Relaxed structures: Ge/Si0.78125Ge0.21875 on Si0.5Ge0.5(001)

Each layer is strained to the substrate's lattice, and an alloy is one quasirandom cell.

A superlattice of the two layers (Ge57Si39), relaxed in r2SCAN:
96
Lattice="7.8362 0 0 0 7.8362 0 0 0 33.4657" pbc="T T T"
Ge 3.923 0.003 0.688
Ge 7.831 0.005 0.701
Ge 3.923 3.915 0.689
Ge 7.831 3.913 0.694
Ge 1.962 0 2.131
Ge 5.874 0.006 2.139
Ge 1.961 3.917 2.127
Ge 5.875 3.912 2.136
Ge 1.961 1.96 3.567
Ge 5.876 1.96 3.576
Ge 1.96 5.876 3.566
Ge 5.876 5.876 3.567
Ge 0.002 1.958 5.007
Ge 3.916 1.959 5.009
Ge 0 5.878 5.004
Ge 3.918 5.877 5.005
Ge 0.001 -0.001 6.443
Ge 3.918 -0.001 6.443
Ge 0.001 3.918 6.442
Ge 3.917 3.918 6.443
Ge 1.959 -0.001 7.88
Ge 5.877 0 7.879
Ge 1.959 3.918 7.879
Ge 5.877 3.918 7.878
Ge 1.96 1.959 9.315
Ge 5.877 1.959 9.315
Ge 1.96 5.877 9.315
Ge 5.877 5.877 9.315
Ge 0 1.96 10.752
Ge 3.918 1.959 10.753
Ge 0.001 5.876 10.75
Ge 3.918 5.877 10.753
Ge 3.918 0 12.19
Ge 0.001 3.919 12.189
Ge 3.918 3.919 12.191
Ge 0.001 7.835 12.184
Ge 1.955 0.001 13.624
Ge 1.959 3.918 13.629
Ge 5.878 3.92 13.626
Ge 5.881 7.835 13.62
Ge 1.956 1.956 15.065
Ge 5.881 1.956 15.054
Ge 1.954 5.88 15.064
Ge 5.882 5.88 15.062
Ge 3.925 1.936 16.488
Ge 7.83 1.961 16.506
Ge -0.001 5.875 16.513
Ge 3.919 5.902 16.493
Si 3.925 0.003 17.894
Si 7.83 0.004 17.885
Ge 3.923 3.917 17.904
Si 7.832 3.914 17.899
Si 1.954 0.023 19.2
Si 1.933 3.896 19.242
Si 5.883 7.835 19.233
Si 5.904 3.919 19.266
Si 1.952 1.945 20.573
Si 5.885 1.95 20.584
Ge 1.951 5.892 20.583
Si 5.886 5.886 20.595
Si 3.915 1.93 21.902
Si 0.004 1.951 21.927
Si 3.938 5.906 21.938
Si 7.817 5.886 21.959
Si 3.921 0.012 23.291
Si 7.834 0.007 23.285
Si 0.022 3.912 23.265
Ge 3.895 3.907 23.269
Si 1.951 0.022 24.621
Si 5.886 0.026 24.627
Si 1.93 3.897 24.647
Ge 5.907 3.893 24.654
Si 5.91 1.926 26.009
Si 1.925 1.951 25.986
Ge 1.95 5.886 26.01
Ge 5.885 5.913 26.035
Ge 3.916 1.928 27.341
Si 0.001 1.948 27.371
Si 0.005 5.886 27.42
Si 3.912 5.906 27.393
Si 0.002 0.01 28.74
Ge 3.921 3.932 28.747
Si 7.833 3.906 28.727
Si 3.915 7.823 28.755
Si 1.954 0.025 30.075
Si 5.882 0.001 30.086
Si 1.931 3.892 30.086
Si 5.906 3.915 30.106
Si 1.955 1.956 31.438
Si 5.881 1.954 31.435
Ge 1.949 5.879 31.439
Si 5.886 5.88 31.436
Si 3.92 1.958 32.763
Si 7.834 1.954 32.773
Si 3.943 5.877 32.781
Si 7.81 5.881 32.8
